Relaxed structures from a DFT study of the 180° domain wall on (10-10) in wurtzite Al0.833Mg0.111Ta0.056N

They can include metastable forms and reference structures, such as a clean host or a free molecule. Learned potentials proposed many of the starting structures, and made any amorphous part.

The alloy with the wall at one place (Al90Mg12N108Ta6), relaxed in r2SCAN+rVV10:
216
Lattice="9.9979 0 0 0 9.4692 0 0.0471 1.5793 24.6488" pbc="T T T"
N 7.643 8.469 0.85
N 2.729 2.304 0.94
N 7.783 2.409 0.898
Al 4.663 2.277 0.969
Al 9.664 2.296 0.979
N 2.831 5.441 1.028
Al 4.706 5.436 0.981
N 7.704 5.449 1.028
Al 9.676 5.45 1.003
N 2.712 8.573 0.954
Al 4.697 8.598 0.969
Mg 9.718 8.579 0.971
Al 2.154 3.892 1.733
Al 2.152 0.703 1.753
N 5.121 0.721 1.821
Mg 7.187 0.686 1.822
N 0.273 3.879 1.824
N 5.27 3.851 1.845
Al 2.18 6.988 1.831
N 5.242 6.997 1.849
N 0.308 0.828 1.91
Al 7.163 3.822 1.877
N 0.316 6.887 1.927
Al 7.134 7.085 1.88
N 2.742 0.626 3.633
Al 4.733 0.658 3.615
Al 9.638 0.668 3.642
N 2.746 3.925 3.601
Al 4.71 3.897 3.627
N 7.793 3.949 3.617
Al 9.646 3.896 3.633
Al 4.691 7.024 3.649
N 7.832 0.618 3.739
N 2.774 7.013 3.683
N 7.764 7.006 3.677
Al 9.649 6.999 3.661
N 5.3 8.576 4.426
Al 7.191 5.444 4.548
Al 2.139 5.474 4.502
Al 2.138 8.543 4.525
N 0.355 2.312 4.602
Ta 2.329 2.276 4.566
N 4.938 2.299 4.551
Mg 7.14 2.269 4.585
N 0.267 5.425 4.605
N 5.262 5.433 4.561
N 0.27 8.568 4.579
Al 7.184 8.597 4.562
N 2.781 5.359 6.334
Al 4.751 2.278 6.428
Al 9.639 2.289 6.441
Al 4.774 5.395 6.379
N 7.747 5.428 6.376
Al 9.624 5.387 6.379
N 2.662 8.632 6.374
Mg 4.82 8.623 6.368
N 7.735 8.556 6.425
Al 9.614 8.628 6.362
N 2.753 2.278 6.486
N 7.815 2.324 6.484
N 5.351 0.815 7.247
N 0.25 0.696 7.288
Al 7.188 0.752 7.318
Al 7.191 3.846 7.316
N 0.286 3.872 7.324
N 5.264 3.86 7.305
N 0.303 6.998 7.3
Ta 2.266 6.999 7.292
Al 7.148 6.982 7.324
Al 2.126 0.703 7.367
Al 2.159 3.847 7.362
N 5.213 6.89 7.37
N 2.624 0.704 9.134
Mg 4.726 0.702 9.129
Al 9.65 0.714 9.128
N 7.81 0.806 9.086
N 2.781 3.873 9.123
Al 4.723 3.86 9.137
N 7.771 3.866 9.112
Al 9.646 3.869 9.134
N 7.801 6.885 9.064
N 2.749 6.993 9.178
Al 4.771 6.984 9.184
Al 9.633 6.984 9.172
N 0.269 2.307 10.047
Al 2.157 2.292 9.962
Al 7.185 2.295 9.998
N 0.299 5.426 10.038
Al 7.187 5.403 10.023
N 0.253 8.57 10.046
Al 2.156 8.622 10.014
Mg 7.198 8.597 10.043
N 5.314 2.397 10.095
Al 2.172 5.385 10.084
N 5.26 5.41 10.064
N 5.164 8.481 10.105
N 2.791 2.326 11.79
Al 4.771 2.344 11.825
Al 9.641 2.345 11.825
N 7.823 5.318 11.776
Al 9.671 5.415 11.848
Al 4.75 8.531 11.847
N 2.732 8.571 11.837
N 7.766 2.292 11.853
N 2.763 5.421 11.862
Al 4.696 5.435 11.865
Al 9.636 8.55 11.857
N 7.835 8.708 11.986
Al 7.192 3.87 12.729
Mg 7.19 6.972 12.72
Al 7.169 10.215 12.705
N 0.285 3.849 12.771
Al 2.171 3.893 12.779
N 5.286 3.87 12.776
N 0.273 6.998 12.77
Al 2.177 6.966 12.787
N 5.142 6.992 12.786
N 0.333 10.207 12.777
Ta 2.273 10.195 12.77
N 5.187 10.19 12.77
N 2.828 3.72 14.488
N 7.778 3.861 14.54
N 2.767 7.141 14.534
Al 4.686 3.843 14.564
Al 9.682 3.885 14.601
Al 4.623 6.977 14.552
Al 9.734 6.959 14.613
Al 4.71 10.221 14.599
Al 9.7 10.218 14.63
N 7.802 10.297 14.558
N 7.827 6.926 14.706
N 2.787 10.168 14.668
N 5.21 5.423 15.445
N 5.255 8.605 15.42
Ta 7.231 8.595 15.443
N 0.292 2.293 15.466
Al 2.216 2.338 15.507
N 5.258 2.279 15.473
Al 7.181 2.373 15.478
N 0.213 5.415 15.493
Mg 2.326 5.411 15.492
Al 7.176 5.36 15.498
N 0.207 8.614 15.479
Al 2.17 8.555 15.517
N 7.271 2.36 17.31
N 7.221 5.332 17.331
Al 0.413 5.487 17.337
N 7.229 8.599 17.303
Al 0.38 2.235 17.353
N 2.311 2.295 17.377
Al 5.388 2.284 17.393
Al 5.34 5.432 17.367
Al 0.393 8.595 17.421
N 2.323 8.603 17.369
Al 5.294 8.586 17.413
N 2.279 5.404 17.52
N 4.736 7.009 18.132
N 9.759 3.849 18.204
Al 2.918 3.855 18.234
Al 7.798 3.855 18.204
N 4.786 3.841 18.291
Al 2.871 6.997 18.273
Mg 7.873 6.958 18.294
N 9.913 7.018 18.262
Al 2.877 10.18 18.261
N 4.788 10.179 18.268
Mg 7.876 10.217 18.302
N 9.909 10.177 18.269
N 2.274 3.816 20.095
Al 5.386 3.847 20.106
N 7.35 3.843 20.078
Ta 0.334 3.856 20.073
N 2.318 7.025 20.123
Mg 5.351 7.027 20.104
Al 0.406 7.075 20.06
Al 0.418 10.124 20.064
N 2.304 10.199 20.076
Al 5.38 10.166 20.131
N 7.375 7.022 20.237
N 7.253 10.178 20.212
Al 2.934 2.225 21.036
Al 7.8 2.249 21.033
N 4.812 2.291 21.008
N 9.777 2.252 20.998
Al 2.911 5.462 21.027
Al 7.83 5.451 20.959
N 9.797 5.467 21.022
Al 2.883 8.627 21.015
Al 7.9 8.607 20.951
N 9.812 8.603 20.971
N 4.759 5.31 21.058
N 4.734 8.706 21.069
N 2.309 2.282 22.82
N 7.275 2.303 22.833
N 2.255 5.35 22.768
N 7.304 5.331 22.777
Al 5.358 5.364 22.81
Al 0.392 8.649 22.782
N 2.247 8.69 22.769
Al 5.354 8.669 22.802
N 7.296 8.684 22.778
Al 0.425 2.264 22.874
Al 5.378 2.28 22.855
Al 0.41 5.425 22.88
N 9.776 10.188 23.564
N 4.803 3.849 23.726
Al 7.906 3.809 23.727
N 9.826 3.846 23.684
Al 2.88 3.858 23.689
Mg 2.889 7.035 23.674
Ta 7.629 7.03 23.734
N 9.695 7.022 23.686
Al 2.863 10.162 23.708
N 4.788 10.187 23.72
Al 7.905 10.223 23.718
N 5.203 7.01 23.756
